Relaxed structures: I4/mmm La2BiO2(101) on P21/c As2Se3(010)

5 cells of La2BiO2(101) on 3 of As2Se3(010), with [15-1] along [001]; the film is strained by +3.5% and +1.5% in the plane and −2.5% along its normal. The learned potential PET-MAD placed the film on the substrate, for up to three pairs of terminations. DFT then relaxed up to 6 Å on each side of the interface, with the rest of the substrate held and the rest of the film rigid, and the same atoms of each slab alone.

The interface (60 As, 15 Bi, 30 La, 30 O and 90 Se atoms), relaxed in r2SCAN+rVV10:
225
Lattice="4.197 12.1222 0 -12.9189 0 0 0 0 48" pbc="T T F"
Se -6.299 10.37 6.68
Se -1.993 10.37 6.68
Se 2.314 10.37 6.68
Se -10.54 4.961 6.836
Se -6.233 4.961 6.836
Se -1.927 4.961 6.836
As -4.759 12.05 7.529
As -0.453 12.05 7.529
As 3.853 12.05 7.529
As -8.979 3.297 7.672
As -4.673 3.297 7.672
As -0.366 3.297 7.672
Se -8.281 7.639 7.729
Se -3.975 7.639 7.729
Se 0.331 7.639 7.729
Se -10.387 1.573 8.669
Se -6.081 1.573 8.669
Se -1.774 1.573 8.669
As -6.867 9.346 8.763
As -2.561 9.346 8.763
As 1.745 9.346 8.763
As -6.868 6.024 8.882
As -2.561 6.024 8.882
As 1.745 6.024 8.882
Se -8.441 11.004 9.587
Se -4.135 11.004 9.587
Se 0.171 11.004 9.587
Se -8.396 4.325 9.764
Se -4.09 4.325 9.764
Se 0.216 4.325 9.764
Se -8.796 7.921 11.664
Se -4.489 7.921 11.664
Se -0.183 7.921 11.664
Se -8.742 1.185 11.949
Se -4.435 1.185 11.949
Se -0.129 1.185 11.949
As -10.304 6.195 12.512
As -5.997 6.195 12.512
As -1.691 6.195 12.512
As -10.311 2.859 12.73
As -6.005 2.859 12.73
As -1.698 2.859 12.73
Se -6.807 10.65 12.776
Se -2.501 10.65 12.776
Se 1.805 10.65 12.776
Se -8.906 4.589 13.737
Se -4.599 4.589 13.737
Se -0.293 4.589 13.737
As -8.212 8.92 13.783
As -3.906 8.92 13.783
As 0.4 8.92 13.783
As -12.402 0.134 14.002
As -8.096 0.134 14.002
As -3.79 0.134 14.002
Se -6.643 7.246 14.564
Se -2.337 7.246 14.564
Se 1.97 7.246 14.564
Se -10.894 1.86 14.849
Se -6.588 1.86 14.849
Se -2.281 1.86 14.849
Se -6.441 10.262 16.655
Se -2.134 10.262 16.655
Se 2.172 10.262 16.655
Se -10.692 4.877 16.94
Se -6.385 4.877 16.94
Se -2.079 4.877 16.94
As -4.932 11.988 17.503
As -0.626 11.988 17.503
As 3.68 11.988 17.503
As -9.122 3.203 17.721
As -4.816 3.203 17.721
As -0.51 3.203 17.721
Se -8.429 7.533 17.767
Se -4.123 7.533 17.767
Se 0.184 7.533 17.767
Se -10.527 1.472 18.728
Se -6.221 1.472 18.728
Se -1.915 1.472 18.728
As -7.024 9.264 18.774
As -2.717 9.264 18.774
As 1.589 9.264 18.774
As -7.031 5.927 18.992
As -2.725 5.927 18.992
As 1.582 5.927 18.992
Se -8.593 10.938 19.555
Se -4.287 10.938 19.555
Se 0.02 10.938 19.555
Se -8.539 4.201 19.84
Se -4.233 4.201 19.84
Se 0.074 4.201 19.84
Se -8.796 7.921 21.646
Se -4.489 7.921 21.646
Se -0.183 7.921 21.646
Se -8.742 1.185 21.931
Se -4.435 1.185 21.931
Se -0.129 1.185 21.931
As -10.304 6.195 22.494
As -5.997 6.195 22.494
As -1.691 6.195 22.494
As -10.311 2.859 22.712
As -6.005 2.859 22.712
As -1.698 2.859 22.712
Se -6.807 10.65 22.758
Se -2.501 10.65 22.758
Se 1.805 10.65 22.758
Se -8.906 4.589 23.719
Se -4.599 4.589 23.719
Se -0.293 4.589 23.719
As -8.212 8.92 23.765
As -3.906 8.92 23.765
As 0.4 8.92 23.765
As -12.402 0.134 23.983
As -8.096 0.134 23.983
As -3.79 0.134 23.983
Se -6.643 7.246 24.546
Se -2.337 7.246 24.546
Se 1.97 7.246 24.546
Se -10.894 1.86 24.831
Se -6.588 1.86 24.831
Se -2.281 1.86 24.831
Se -6.314 10.504 26.2
Se -1.881 4.767 26.815
Se 2.148 10.223 26.803
Se -6.28 4.928 26.962
Se -10.913 4.912 27.176
Se -2.261 10.138 27.271
As -4.853 3.105 27.453
As 3.737 12.032 27.523
As -0.353 3.13 27.649
As -0.727 11.961 27.639
As -9.307 3.207 27.677
As -5.01 11.857 27.72
Se -8.29 7.521 28.169
Se 0.228 7.54 28.328
Se -3.99 7.511 28.401
As -6.283 9.704 28.409
Se -10.69 1.432 28.677
Se -6.289 1.556 28.719
Se -1.781 1.43 28.769
As -2.428 5.71 28.954
As 1.592 9.4 28.952
As -6.924 5.904 29.083
As 1.896 5.977 29.362
Se -8.179 10.813 29.429
Se -3.869 3.835 29.541
As -2.538 9.181 29.509
Se -8.589 4.178 29.781
Se 0.035 11.111 29.75
Se 0.431 4.638 30.726
Se -3.617 10.757 31.096
O -3.041 6.932 31.833
O 0.478 9.271 31.807
La -10.98 0.172 31.918
O -9.755 2.052 31.891
La -0.767 7.314 31.889
O 3.79 11.917 31.879
O -6.361 4.46 31.965
La 2.726 9.884 32.013
La -7.499 2.439 32.095
La -4.132 4.929 32.276
La -1.426 1.246 33.224
La -10.856 3.613 33.2
La -4.042 8.481 33.245
La -0.69 10.799 33.167
La -7.474 5.971 33.292
O -11.992 1.568 33.535
O 1.632 11.258 33.506
O -8.536 3.89 33.609
O -5.186 6.418 33.643
O -1.702 8.728 33.575
Bi 2.28 7.324 34.439
Bi -7.571 9.512 34.401
Bi -4.822 2.251 34.524
Bi -1.382 4.766 34.549
Bi -4.128 11.981 34.575
O -1.086 0.724 35.473
O -10.574 3.141 35.529
O -7.133 5.523 35.541
O -3.716 7.983 35.541
O -0.325 10.405 35.471
La -11.652 1.048 35.835
La 2.01 10.745 35.82
La -8.226 3.415 35.91
La -4.786 5.873 35.932
La -1.379 8.285 35.868
La -2.118 2.163 37.095
La 1.305 4.587 37.095
La -8.191 7.012 37.095
La -4.768 9.436 37.095
La -1.345 11.861 37.095
O -3.182 0.05 37.384
O 0.242 2.475 37.384
O -9.254 4.899 37.384
O -5.831 7.324 37.384
O -2.408 9.748 37.384
Bi -8.943 0.871 38.572
Bi -5.52 3.295 38.572
Bi -2.097 5.72 38.572
Bi 1.326 8.144 38.572
Bi -8.17 10.569 38.572
O -1.785 1.702 39.337
O -11.281 4.126 39.337
O -7.858 6.551 39.337
O -4.435 8.975 39.337
O -1.012 11.4 39.337
La 0.583 1.993 39.732
La -8.913 4.418 39.732
La -5.49 6.842 39.732
La -2.067 9.266 39.732
La 1.356 11.691 39.732
La -6.096 0.515 41.094
La -2.673 2.939 41.094
La 0.75 5.363 41.094
La -8.745 7.788 41.094
La -5.322 10.212 41.094
O -3.812 0.93 41.282
O -0.389 3.355 41.282
O -9.884 5.779 41.282
O -6.461 8.204 41.282
O -3.038 10.628 41.282
Bi -9.417 1.539 41.46
Bi -5.994 3.964 41.46
Bi -2.571 6.388 41.46
Bi 0.852 8.813 41.46
Bi -8.643 11.237 41.46

The strained slab of I4/mmm La2BiO2(101) alone (15 Bi, 30 La and 30 O atoms), relaxed in r2SCAN+rVV10:
75
Lattice="4.197 12.1222 0 -12.9189 0 0 0 0 23.04" pbc="T T F"
O -9.93 2.175 6.724
O -6.518 4.613 6.721
O -3.111 7.063 6.712
O 0.312 9.486 6.712
O 3.754 11.886 6.722
La -4.24 5.031 7.133
La -0.828 7.468 7.119
La 2.606 9.876 7.136
La -11.071 0.158 7.154
La -7.648 2.584 7.153
La -1.481 1.233 8.3
La -10.975 3.643 8.296
La -7.565 6.076 8.3
La -4.147 8.515 8.305
La -0.719 10.942 8.305
O -12.054 1.541 8.588
O -8.633 3.966 8.587
O -5.222 6.403 8.579
O -1.798 8.832 8.581
O 1.631 11.254 8.58
Bi -4.815 2.311 9.199
Bi -1.396 4.734 9.18
Bi 1.977 7.124 9.181
Bi -7.517 9.548 9.2
Bi -4.066 11.991 9.212
O -1.135 0.733 10.498
O -10.634 3.159 10.498
O -7.21 5.581 10.497
O -3.789 8.009 10.495
O -0.364 10.435 10.496
La -1.446 8.332 10.949
La -11.712 1.055 10.962
La -8.291 3.478 10.961
La -4.87 5.902 10.952
La 1.982 10.755 10.953
La -2.24 2.276 12.014
La 1.184 4.7 12.014
La -8.312 7.125 12.014
La -4.889 9.549 12.014
La -1.466 11.974 12.014
O -3.303 0.164 12.304
O 0.121 2.588 12.304
O -9.375 5.013 12.304
O -5.952 7.437 12.304
O -2.529 9.861 12.304
Bi -9.064 0.984 13.492
Bi -5.641 3.408 13.492
Bi -2.218 5.833 13.492
Bi 1.205 8.257 13.492
Bi -8.291 10.682 13.492
O -1.907 1.815 14.257
O -11.402 4.239 14.257
O -7.979 6.664 14.257
O -4.556 9.088 14.257
O -1.133 11.513 14.257
La 0.461 2.106 14.652
La -9.034 4.531 14.652
La -5.611 6.955 14.652
La -2.188 9.38 14.652
La 1.235 11.804 14.652
La -6.217 0.628 16.014
La -2.794 3.052 16.014
La 0.629 5.476 16.014
La -8.866 7.901 16.014
La -5.443 10.325 16.014
O -3.933 1.044 16.201
O -0.51 3.468 16.201
O -10.005 5.893 16.201
O -6.582 8.317 16.201
O -3.159 10.741 16.201
Bi -9.538 1.652 16.38
Bi -6.115 4.077 16.38
Bi -2.692 6.501 16.38
Bi 0.731 8.926 16.38
Bi -8.764 11.35 16.38

The interface (60 As, 15 Bi, 30 La, 30 O and 90 Se atoms), relaxed in r2SCAN+rVV10:
225
Lattice="4.197 12.1222 0 -12.9189 0 0 0 0 50.4" pbc="T T F"
Se -6.299 10.37 7.54
Se -1.993 10.37 7.54
Se 2.314 10.37 7.54
Se -10.54 4.961 7.696
Se -6.233 4.961 7.696
Se -1.927 4.961 7.696
As -4.759 12.05 8.39
As -0.453 12.05 8.39
As 3.853 12.05 8.39
As -8.979 3.297 8.532
As -4.673 3.297 8.532
As -0.366 3.297 8.532
Se -8.281 7.639 8.589
Se -3.975 7.639 8.589
Se 0.331 7.639 8.589
Se -10.387 1.573 9.529
Se -6.081 1.573 9.529
Se -1.774 1.573 9.529
As -6.867 9.346 9.624
As -2.561 9.346 9.624
As 1.745 9.346 9.624
As -6.868 6.024 9.742
As -2.561 6.024 9.742
As 1.745 6.024 9.742
Se -8.441 11.004 10.448
Se -4.135 11.004 10.448
Se 0.171 11.004 10.448
Se -8.396 4.325 10.625
Se -4.09 4.325 10.625
Se 0.216 4.325 10.625
Se -8.796 7.921 12.525
Se -4.489 7.921 12.525
Se -0.183 7.921 12.525
Se -8.742 1.185 12.809
Se -4.435 1.185 12.809
Se -0.129 1.185 12.809
As -10.304 6.195 13.372
As -5.997 6.195 13.372
As -1.691 6.195 13.372
As -10.311 2.859 13.591
As -6.005 2.859 13.591
As -1.698 2.859 13.591
Se -6.807 10.65 13.637
Se -2.501 10.65 13.637
Se 1.805 10.65 13.637
Se -8.906 4.589 14.597
Se -4.599 4.589 14.597
Se -0.293 4.589 14.597
As -8.212 8.92 14.644
As -3.906 8.92 14.644
As 0.4 8.92 14.644
As -12.402 0.134 14.862
As -8.096 0.134 14.862
As -3.79 0.134 14.862
Se -6.643 7.246 15.425
Se -2.337 7.246 15.425
Se 1.97 7.246 15.425
Se -10.894 1.86 15.709
Se -6.588 1.86 15.709
Se -2.281 1.86 15.709
Se -6.441 10.262 17.516
Se -2.134 10.262 17.516
Se 2.172 10.262 17.516
Se -10.692 4.877 17.8
Se -6.385 4.877 17.8
Se -2.079 4.877 17.8
As -4.932 11.988 18.363
As -0.626 11.988 18.363
As 3.68 11.988 18.363
As -9.122 3.203 18.581
As -4.816 3.203 18.581
As -0.51 3.203 18.581
Se -8.429 7.533 18.628
Se -4.123 7.533 18.628
Se 0.184 7.533 18.628
Se -10.527 1.472 19.588
Se -6.221 1.472 19.588
Se -1.915 1.472 19.588
As -7.024 9.264 19.634
As -2.717 9.264 19.634
As 1.589 9.264 19.634
As -7.031 5.927 19.853
As -2.725 5.927 19.853
As 1.582 5.927 19.853
Se -8.593 10.938 20.415
Se -4.287 10.938 20.415
Se 0.02 10.938 20.415
Se -8.539 4.201 20.7
Se -4.233 4.201 20.7
Se 0.074 4.201 20.7
Se -8.796 7.921 22.506
Se -4.489 7.921 22.506
Se -0.183 7.921 22.506
Se -8.742 1.185 22.791
Se -4.435 1.185 22.791
Se -0.129 1.185 22.791
As -10.304 6.195 23.354
As -5.997 6.195 23.354
As -1.691 6.195 23.354
As -10.311 2.859 23.572
As -6.005 2.859 23.572
As -1.698 2.859 23.572
Se -6.807 10.65 23.619
Se -2.501 10.65 23.619
Se 1.805 10.65 23.619
Se -8.906 4.589 24.579
Se -4.599 4.589 24.579
Se -0.293 4.589 24.579
As -8.212 8.92 24.625
As -3.906 8.92 24.625
As 0.4 8.92 24.625
As -12.402 0.134 24.844
As -8.096 0.134 24.844
As -3.79 0.134 24.844
Se -6.643 7.246 25.406
Se -2.337 7.246 25.406
Se 1.97 7.246 25.406
Se -10.894 1.86 25.691
Se -6.588 1.86 25.691
Se -2.281 1.86 25.691
Se -6.212 10.154 27.64
Se 2.216 10.189 27.625
Se -10.468 4.923 27.741
Se -1.942 10.136 27.663
Se -6.194 4.879 27.837
Se -1.951 4.87 27.773
As 3.715 11.951 28.172
As -0.403 3.153 28.413
As -0.436 11.897 28.385
As -4.741 11.954 28.369
As -4.665 3.133 28.489
As -8.94 3.2 28.471
Se 0.329 7.502 28.82
Se -8.275 7.492 28.857
Se -3.933 7.476 28.878
Se -10.357 1.465 29.483
Se -1.787 1.455 29.48
Se -6.059 1.409 29.557
As -2.516 9.203 29.817
As -6.937 9.284 29.773
As -2.481 5.799 29.945
As 1.805 5.854 29.865
As 1.701 9.21 29.912
As -6.809 5.829 29.97
Se -8.418 11.09 30.347
Se 0.392 4.016 30.546
Se -4.117 10.964 30.494
Se 0.203 10.97 30.58
Se -8.411 4.129 30.66
Se -4.106 4.133 30.68
Bi 0.185 8.478 32.992
La -2.239 11.972 33.012
O -4.272 0.534 33.247
Bi -3.289 6.01 33.211
O -7.083 7.738 33.154
La -5.839 9.706 33.222
O -3.557 10.052 33.162
Bi -9.66 1.184 33.274
Bi -6.817 3.213 33.332
O -10.604 5.445 33.29
La -9.384 7.393 33.283
Bi -9.119 10.807 33.295
La -3.264 2.576 33.428
O -1.022 3.005 33.352
La 0.023 5.071 33.511
La -6.189 6.46 34.832
La -0.02 1.665 34.873
La -9.648 4.152 34.9
La -2.673 8.873 34.857
La 0.797 11.333 34.866
O -1.633 11.063 35.13
O -8.558 6.277 35.19
O -5.123 8.639 35.166
O -2.388 1.367 35.258
O 0.943 3.837 35.285
Bi 0.769 7.838 35.978
Bi -2.673 5.379 36.137
Bi -9.57 0.478 36.23
Bi -8.81 10.125 36.233
Bi -6.115 2.928 36.269
O -0.423 2.179 37.207
O -9.949 4.638 37.229
O -6.499 7.005 37.164
O -3.065 9.427 37.162
O 0.358 11.86 37.176
La -5.443 9.149 37.409
La -2.014 11.584 37.37
La -2.796 1.886 37.465
La 0.606 4.32 37.519
La -8.862 6.752 37.468
La -12.284 0.682 38.585
La -8.86 3.106 38.585
La -5.437 5.531 38.585
La -2.014 7.955 38.585
La 1.409 10.38 38.585
O -1.72 0.372 39.022
O -11.216 2.797 39.022
O -7.792 5.221 39.022
O -4.369 7.646 39.022
O -0.946 10.07 39.022
Bi -5.385 1.86 40.432
Bi -1.962 4.285 40.432
Bi 1.461 6.709 40.432
Bi -8.034 9.134 40.432
Bi -4.611 11.558 40.432
O 0.305 1.145 40.945
O -9.191 3.569 40.945
O -5.768 5.993 40.945
O -2.345 8.418 40.945
O 1.079 10.842 40.945
La -2.049 0.838 41.237
La -11.545 3.262 41.237
La -8.122 5.687 41.237
La -4.699 8.111 41.237
La -1.275 10.536 41.237
La -8.229 2.226 42.434
La -4.806 4.651 42.434
La -1.383 7.075 42.434
La 2.04 9.499 42.434
La -7.456 11.924 42.434
O -10.525 1.826 42.835
O -7.102 4.251 42.835
O -3.679 6.675 42.835
O -0.255 9.1 42.835
O 3.168 11.524 42.835

The strained slab of I4/mmm La2BiO2(101) alone (15 Bi, 30 La and 30 O atoms), relaxed in r2SCAN+rVV10:
75
Lattice="4.197 12.1222 0 -12.9189 0 0 0 0 23.04" pbc="T T F"
Bi -10.04 1.126 6.743
Bi -6.681 3.53 6.727
Bi -3.22 6.011 6.713
Bi 0.255 8.468 6.708
Bi 3.742 10.901 6.732
O -4.422 0.577 6.844
O -7.095 7.819 6.84
O -3.64 10.239 6.832
O -1.039 3.029 6.857
O -10.537 5.442 6.857
La -6.693 0.127 7.013
La -9.385 7.452 7.049
La -5.915 9.811 7.008
La -3.319 2.615 7.058
La 0.092 5.056 7.057
La -0.072 1.687 8.42
La -9.583 4.088 8.418
La -6.14 6.473 8.406
La -2.684 8.9 8.408
La 0.746 11.355 8.406
O -2.441 1.397 8.827
O 0.966 3.83 8.83
O -8.527 6.232 8.822
O -5.087 8.64 8.809
O -1.65 11.076 8.809
Bi -2.706 5.333 9.639
Bi 0.718 7.76 9.631
Bi -9.56 0.452 9.669
Bi -6.131 2.895 9.653
Bi -8.754 10.18 9.657
O -0.408 2.147 10.777
O -9.907 4.568 10.773
O -6.475 6.976 10.76
O -3.044 9.402 10.756
O 0.378 11.834 10.762
La -5.418 9.12 11.029
La -1.995 11.549 11.03
La -2.777 1.856 11.058
La 0.645 4.286 11.066
La -8.845 6.705 11.051
La -12.247 0.627 12.127
La -8.824 3.051 12.127
La -5.401 5.476 12.127
La -1.978 7.9 12.127
La 1.445 10.325 12.127
O -1.683 0.318 12.564
O -11.179 2.742 12.564
O -7.756 5.167 12.564
O -4.333 7.591 12.564
O -0.91 10.015 12.564
Bi -5.349 1.806 13.974
Bi -1.926 4.23 13.974
Bi 1.498 6.654 13.974
Bi -7.998 9.079 13.974
Bi -4.575 11.503 13.974
O 0.341 1.09 14.487
O -9.155 3.514 14.487
O -5.731 5.939 14.487
O -2.308 8.363 14.487
O 1.115 10.788 14.487
La -2.013 0.783 14.779
La -11.509 3.208 14.779
La -8.085 5.632 14.779
La -4.662 8.057 14.779
La -1.239 10.481 14.779
La -8.193 2.171 15.975
La -4.77 4.596 15.975
La -1.347 7.02 15.975
La 2.076 9.444 15.975
La -7.419 11.869 15.975
O -10.489 1.771 16.377
O -7.066 4.196 16.377
O -3.642 6.62 16.377
O -0.219 9.045 16.377
O 3.204 11.469 16.377
